Relaxed surfaces of CsBO2 (Pnma)

Miller indices refer to the conventional cell with roughly a = 4.4 Å, b = 4.2 Å, c = 15.5 Å. A slab's termination, or an adsorbate's site, needn't be the most stable one. Unless it was free, the lattice is the bulk crystal's, which may come from another functional.

A (001) slab (4 B, 4 Cs and 8 O atoms), relaxed in r2SCAN+rVV10:
16
Lattice="4.2802 0 0 0 4.4609 0 0 0 28.7548" pbc="T T F"
Cs 1.07 1.15 8.183
O 3.21 3.197 8.645
B 3.21 3.551 9.913
O 3.21 0.481 10.228
O 3.21 2.711 11.038
B 3.21 1.324 11.35
O 3.21 0.973 12.622
Cs 1.07 3.368 13.088
Cs 3.21 1.093 15.666
O 1.07 3.488 16.133
B 1.07 3.137 17.404
O 1.07 1.75 17.717
O 1.07 3.98 18.527
B 1.07 0.91 18.842
O 1.07 1.264 20.11
Cs 3.21 3.311 20.572
